Relaxed crystal structures

ScZr3N4 (Pm-3m), relaxed in PBEsol:
{"group": "Pm-3m", "cell": {"a": 4.53}, "sites": [["Sc", "1a", 0, 0, 0], ["Zr", "3c", 0, 0.5, 0.5], ["N", "1b", 0.5, 0.5, 0.5], ["N", "3d", 0.5, 0, 0]]}

YZr3N4 (Pm-3m), relaxed in r2SCAN:
{"group": "Pm-3m", "cell": {"a": 4.653}, "sites": [["Y", "1a", 0, 0, 0], ["Zr", "3c", 0, 0.5, 0.5], ["N", "1b", 0.5, 0.5, 0.5], ["N", "3d", 0.5, 0, 0]]}

CaZr3N4 (Pm-3m), relaxed in r2SCAN:
{"group": "Pm-3m", "cell": {"a": 4.629}, "sites": [["Ca", "1a", 0, 0, 0], ["Zr", "3c", 0, 0.5, 0.5], ["N", "1b", 0.5, 0.5, 0.5], ["N", "3d", 0.5, 0, 0]]}

YZr3ON3 (Pm-3m), relaxed in r2SCAN:
{"group": "Pm-3m", "cell": {"a": 4.652}, "sites": [["Y", "1a", 0, 0, 0], ["Zr", "3c", 0, 0.5, 0.5], ["O", "1b", 0.5, 0.5, 0.5], ["N", "3d", 0.5, 0, 0]]}

CaZr3ON3 (Pm-3m), relaxed in r2SCAN:
{"group": "Pm-3m", "cell": {"a": 4.625}, "sites": [["Ca", "1a", 0, 0, 0], ["Zr", "3c", 0, 0.5, 0.5], ["O", "1b", 0.5, 0.5, 0.5], ["N", "3d", 0.5, 0, 0]]}

LaZr3N4 (Pm-3m), relaxed in r2SCAN:
{"group": "Pm-3m", "cell": {"a": 4.777}, "sites": [["La", "1a", 0, 0, 0], ["Zr", "3c", 0, 0.5, 0.5], ["N", "1b", 0.5, 0.5, 0.5], ["N", "3d", 0.5, 0, 0]]}

LuZr3N4 (Pm-3m), relaxed in r2SCAN:
{"group": "Pm-3m", "cell": {"a": 4.613}, "sites": [["Lu", "1a", 0, 0, 0], ["Zr", "3c", 0, 0.5, 0.5], ["N", "1b", 0.5, 0.5, 0.5], ["N", "3d", 0.5, 0, 0]]}

CaZr3N3H (Pm-3m), relaxed in r2SCAN:
{"group": "Pm-3m", "cell": {"a": 4.646}, "sites": [["Ca", "1a", 0, 0, 0], ["Zr", "3c", 0, 0.5, 0.5], ["H", "1b", 0.5, 0.5, 0.5], ["N", "3d", 0.5, 0, 0]]}

NaZr3N3H (Pm-3m), relaxed in r2SCAN:
{"group": "Pm-3m", "cell": {"a": 4.566}, "sites": [["Na", "1a", 0, 0, 0], ["Zr", "3c", 0, 0.5, 0.5], ["H", "1b", 0.5, 0.5, 0.5], ["N", "3d", 0.5, 0, 0]]}

GdZr3N4 (Pm-3m), relaxed in r2SCAN:
{"group": "Pm-3m", "cell": {"a": 4.673}, "sites": [["Gd", "1a", 0, 0, 0], ["Zr", "3c", 0, 0.5, 0.5], ["N", "1b", 0.5, 0.5, 0.5], ["N", "3d", 0.5, 0, 0]]}

YZr3N4 (Pm-3m), relaxed in LDA:
{"group": "Pm-3m", "cell": {"a": 4.588}, "sites": [["Y", "1a", 0, 0, 0], ["Zr", "3c", 0, 0.5, 0.5], ["N", "1b", 0.5, 0.5, 0.5], ["N", "3d", 0.5, 0, 0]]}

LuZr3N4 (Pm-3m), relaxed in LDA:
{"group": "Pm-3m", "cell": {"a": 4.548}, "sites": [["Lu", "1a", 0, 0, 0], ["Zr", "3c", 0, 0.5, 0.5], ["N", "1b", 0.5, 0.5, 0.5], ["N", "3d", 0.5, 0, 0]]}

YZr3N4 (R-3m), relaxed in r2SCAN:
{"group": "R-3m", "cell": {"a": 3.286, "c": 32.312}, "sites": [["Y", "3a", 0, 0, 0], ["Zr", "3b", 0, 0, 0.5], ["Zr", "6c", 0, 0, 0.2478], ["N", "6c", 0, 0, 0.1259], ["N", "6c", 0, 0, 0.3791]]}

YZr3N4 (P63mc), relaxed in r2SCAN:
{"group": "P6_3mc", "cell": {"a": 3.268, "c": 21.994}, "sites": [["Y", "2b", "1/3", "2/3", 0], ["Zr", "2a", 0, 0, 0.1241], ["Zr", "2a", 0, 0, 0.2546], ["Zr", "2b", "1/3", "2/3", 0.3728], ["N", "2b", "1/3", "2/3", 0.5674], ["N", "2b", "1/3", "2/3", 0.1894], ["N", "2b", "1/3", "2/3", 0.8133], ["N", "2a", 0, 0, 0.4315]]}

YZr3N4 (P63/mmc), relaxed in r2SCAN:
{"group": "P6_3/mmc", "cell": {"a": 3.268, "c": 21.783}, "sites": [["Y", "2a", 0, 0, 0], ["Zr", "2c", "1/3", "2/3", 0.25], ["Zr", "4f", "1/3", "2/3", 0.6275], ["N", "4f", "1/3", "2/3", 0.0687], ["N", "4e", 0, 0, 0.1857]]}
